Relaxed surfaces of Ru5ZnAl6 (Immm)

Miller indices refer to the conventional cell with roughly a = 4.2 Å, b = 6.2 Å, c = 12.6 Å. A slab's termination, or an adsorbate's site, needn't be the most stable one. Unless it was free, the lattice is the bulk crystal's, which may come from another functional.

A (100) slab (24 Al, 20 Ru and 4 Zn atoms), relaxed in RPBE:
48
Lattice="6.219 0 0 0 12.6508 0 0 0 20.808" pbc="T T F"
Al 1.408 0 7.062
Al 4.811 0 7.062
Ru 3.11 6.325 7.14
Ru 0 2.145 7.227
Zn 0 6.325 7.178
Ru 0 10.506 7.227
Al 1.673 4.088 7.251
Al 4.546 4.088 7.251
Al 1.673 8.563 7.251
Al 4.546 8.563 7.251
Ru 3.11 1.892 7.359
Ru 3.11 10.758 7.359
Ru 0 0 9.317
Zn 3.11 0 9.325
Al 1.464 2.18 9.333
Al 4.755 2.18 9.333
Al 1.746 6.325 9.322
Al 4.473 6.325 9.322
Al 1.464 10.471 9.333
Al 4.755 10.471 9.333
Ru 3.11 4.177 9.373
Ru 0 4.425 9.36
Ru 0 8.226 9.36
Ru 3.11 8.474 9.373
Ru 3.11 1.9 11.448
Ru 0 2.148 11.435
Ru 0 10.502 11.435
Ru 3.11 10.751 11.448
Al 1.363 0 11.486
Al 4.856 0 11.486
Al 1.646 4.145 11.475
Al 4.573 4.145 11.475
Zn 0 6.325 11.483
Ru 3.11 6.325 11.491
Al 1.646 8.505 11.475
Al 4.573 8.505 11.475
Ru 0 4.433 13.449
Ru 0 8.218 13.449
Zn 3.11 0 13.63
Al 1.437 2.238 13.557
Al 4.783 2.238 13.557
Ru 3.11 4.18 13.581
Ru 3.11 8.471 13.581
Al 1.437 10.413 13.557
Al 4.783 10.413 13.557
Ru 0 0 13.668
Al 1.702 6.325 13.746
Al 4.517 6.325 13.746

A (100) slab with H added as an adsorbate (24 Al, 1 H, 20 Ru and 4 Zn atoms), relaxed in RPBE with the first 24 atoms held:
49
Lattice="6.219 0 0 0 12.6508 0 0 0 20.808" pbc="T T F"
Al 1.408 0 5.812
Al 4.811 0 5.812
Zn 0 6.325 5.928
Ru 3.11 6.325 5.89
Ru 0 2.145 5.977
Al 1.673 4.088 6.001
Al 4.546 4.088 6.001
Al 1.673 8.563 6.001
Al 4.546 8.563 6.001
Ru 0 10.506 5.977
Ru 3.11 1.892 6.109
Ru 3.11 10.758 6.109
Ru 0 0 8.067
Zn 3.11 0 8.075
Al 1.464 2.18 8.083
Al 4.755 2.18 8.083
Ru 3.11 4.177 8.123
Ru 0 4.425 8.11
Al 1.746 6.325 8.072
Al 4.473 6.325 8.072
Ru 0 8.226 8.11
Ru 3.11 8.474 8.123
Al 1.464 10.471 8.083
Al 4.755 10.471 8.083
Al 1.361 -0.001 10.229
Ru 3.108 1.897 10.201
Ru 6.218 2.149 10.193
Al 1.652 4.137 10.214
Al 4.569 4.144 10.222
Zn 0.002 6.327 10.232
Ru 3.115 6.325 10.243
Al 1.65 8.506 10.223
Al 4.574 8.509 10.224
Ru 0.001 10.5 10.182
Ru 3.11 10.755 10.19
Al 4.855 12.643 10.234
Ru 0 4.429 12.229
Ru 0.006 8.224 12.199
Al 1.435 2.224 12.316
Al 4.763 2.167 12.274
Ru 3.111 8.482 12.331
Al 1.441 10.413 12.301
Al 4.785 10.416 12.302
Ru 3.121 4.185 12.379
Ru 0.011 12.643 12.414
Zn 3.083 12.636 12.379
Al 1.71 6.339 12.502
Al 4.513 6.362 12.479
H 4.702 3.964 13.218

A (100) slab with H added as an adsorbate (24 Al, 1 H, 20 Ru and 4 Zn atoms), relaxed in RPBE with the first 24 atoms held:
49
Lattice="6.219 0 0 0 12.6508 0 0 0 20.808" pbc="T T F"
Al 1.408 0 5.812
Al 4.811 0 5.812
Zn 0 6.325 5.928
Ru 3.11 6.325 5.89
Ru 0 2.145 5.977
Al 1.673 4.088 6.001
Al 4.546 4.088 6.001
Al 1.673 8.563 6.001
Al 4.546 8.563 6.001
Ru 0 10.506 5.977
Ru 3.11 1.892 6.109
Ru 3.11 10.758 6.109
Ru 0 0 8.067
Zn 3.11 0 8.075
Al 1.464 2.18 8.083
Al 4.755 2.18 8.083
Ru 3.11 4.177 8.123
Ru 0 4.425 8.11
Al 1.746 6.325 8.072
Al 4.473 6.325 8.072
Ru 0 8.226 8.11
Ru 3.11 8.474 8.123
Al 1.464 10.471 8.083
Al 4.755 10.471 8.083
Ru 3.112 1.897 10.234
Ru 6.216 2.15 10.194
Al 1.649 4.146 10.219
Al 4.567 4.148 10.222
Ru 3.108 6.335 10.235
Zn 6.218 6.333 10.227
Al 1.645 8.509 10.22
Al 4.568 8.508 10.224
Ru 6.217 10.504 10.189
Ru 3.106 10.754 10.196
Al 4.853 12.649 10.199
Al 1.357 0 10.255
Ru 0.002 4.456 12.182
Ru 6.218 8.218 12.197
Al 1.433 2.236 12.318
Al 4.797 2.269 12.349
Ru 3.104 4.171 12.333
Ru 3.097 8.474 12.33
Al 1.43 10.43 12.288
Al 4.774 10.394 12.305
Ru 6.126 0.023 12.423
Zn 3.171 12.634 12.37
Al 1.711 6.329 12.493
Al 4.503 6.331 12.493
H 5.977 1.152 13.666

A (100) slab with S added as an adsorbate (24 Al, 20 Ru, 1 S and 4 Zn atoms), relaxed in RPBE with the first 24 atoms held:
49
Lattice="6.219 0 0 0 12.6508 0 0 0 20.808" pbc="T T F"
Al 1.408 0 5.812
Al 4.811 0 5.812
Zn 0 6.325 5.928
Ru 3.11 6.325 5.89
Ru 0 2.145 5.977
Al 1.673 4.088 6.001
Al 4.546 4.088 6.001
Al 1.673 8.563 6.001
Al 4.546 8.563 6.001
Ru 0 10.506 5.977
Ru 3.11 1.892 6.109
Ru 3.11 10.758 6.109
Ru 0 0 8.067
Zn 3.11 0 8.075
Al 1.464 2.18 8.083
Al 4.755 2.18 8.083
Ru 3.11 4.177 8.123
Ru 0 4.425 8.11
Al 1.746 6.325 8.072
Al 4.473 6.325 8.072
Ru 0 8.226 8.11
Ru 3.11 8.474 8.123
Al 1.464 10.471 8.083
Al 4.755 10.471 8.083
Al 4.854 0.012 10.243
Ru 3.109 1.897 10.187
Ru 0.006 2.151 10.168
Al 1.651 4.134 10.218
Al 4.575 4.14 10.212
Zn 0.017 6.31 10.23
Al 1.634 8.514 10.168
Al 4.568 8.493 10.237
Ru 6.208 10.492 10.219
Al 1.369 12.643 10.202
Ru 3.087 6.323 10.252
Ru 3.118 10.722 10.254
Ru 0.002 4.412 12.189
Al 4.792 2.223 12.287
Al 1.443 2.264 12.301
Ru 3.128 4.166 12.322
Ru 0.001 8.195 12.262
Al 1.443 10.431 12.328
Al 4.78 10.583 12.329
Ru 0.073 0.043 12.4
Zn 3.02 0.045 12.382
Ru 3.074 8.43 12.386
Al 1.7 6.278 12.545
Al 4.517 6.262 12.458
S 4.715 8.926 13.956

A (100) slab with S added as an adsorbate (24 Al, 20 Ru, 1 S and 4 Zn atoms), relaxed in RPBE with the first 24 atoms held:
49
Lattice="6.219 0 0 0 12.6508 0 0 0 20.808" pbc="T T F"
Al 1.408 0 5.812
Al 4.811 0 5.812
Zn 0 6.325 5.928
Ru 3.11 6.325 5.89
Ru 0 2.145 5.977
Al 1.673 4.088 6.001
Al 4.546 4.088 6.001
Al 1.673 8.563 6.001
Al 4.546 8.563 6.001
Ru 0 10.506 5.977
Ru 3.11 1.892 6.109
Ru 3.11 10.758 6.109
Ru 0 0 8.067
Zn 3.11 0 8.075
Al 1.464 2.18 8.083
Al 4.755 2.18 8.083
Ru 3.11 4.177 8.123
Ru 0 4.425 8.11
Al 1.746 6.325 8.072
Al 4.473 6.325 8.072
Ru 0 8.226 8.11
Ru 3.11 8.474 8.123
Al 1.464 10.471 8.083
Al 4.755 10.471 8.083
Ru 0 2.128 10.241
Al 1.647 4.146 10.211
Al 4.572 4.146 10.211
Zn 0 6.348 10.22
Ru 3.109 6.336 10.231
Al 1.655 8.505 10.219
Al 4.564 8.505 10.219
Ru 0 10.487 10.164
Ru 3.11 10.749 10.191
Al 1.355 12.633 10.219
Al 4.864 12.633 10.22
Ru 3.109 1.891 10.322
Ru 0 4.545 12.15
Ru 0 8.246 12.187
Ru 3.109 4.277 12.307
Ru 3.11 8.518 12.332
Al 1.42 10.43 12.279
Al 4.798 10.432 12.278
Zn 3.106 12.634 12.277
Al 1.463 2.362 12.364
Al 4.755 2.362 12.364
Ru 0.002 12.598 12.418
Al 1.708 6.395 12.505
Al 4.51 6.395 12.505
S 6.218 1.611 14.078

A (100) slab with S added as an adsorbate (24 Al, 20 Ru, 1 S and 4 Zn atoms), relaxed in RPBE with the first 24 atoms held:
49
Lattice="6.219 0 0 0 12.6508 0 0 0 20.808" pbc="T T F"
Al 1.408 0 5.812
Al 4.811 0 5.812
Zn 0 6.325 5.928
Ru 3.11 6.325 5.89
Ru 0 2.145 5.977
Al 1.673 4.088 6.001
Al 4.546 4.088 6.001
Al 1.673 8.563 6.001
Al 4.546 8.563 6.001
Ru 0 10.506 5.977
Ru 3.11 1.892 6.109
Ru 3.11 10.758 6.109
Ru 0 0 8.067
Zn 3.11 0 8.075
Al 1.464 2.18 8.083
Al 4.755 2.18 8.083
Ru 3.11 4.177 8.123
Ru 0 4.425 8.11
Al 1.746 6.325 8.072
Al 4.473 6.325 8.072
Ru 0 8.226 8.11
Ru 3.11 8.474 8.123
Al 1.464 10.471 8.083
Al 4.755 10.471 8.083
Al 1.362 0 10.227
Al 4.856 0 10.224
Ru 3.109 1.897 10.195
Ru -0.001 2.145 10.178
Al 1.631 4.139 10.235
Al 4.586 4.14 10.236
Ru 3.108 6.325 10.244
Al 1.631 8.512 10.235
Al 4.586 8.51 10.236
Ru -0.001 10.505 10.178
Ru 3.109 10.754 10.195
Zn 6.218 6.325 10.25
Al 1.428 2.229 12.289
Al 4.787 2.231 12.291
Ru 3.107 4.155 12.307
Ru 6.218 4.411 12.252
Ru 6.218 8.24 12.252
Ru 3.107 8.496 12.307
Al 1.428 10.422 12.289
Al 4.787 10.42 12.291
Zn 3.115 0 12.366
Ru 6.213 0 12.406
Al 1.77 6.325 12.5
Al 4.442 6.325 12.501
S 6.216 6.325 13.992
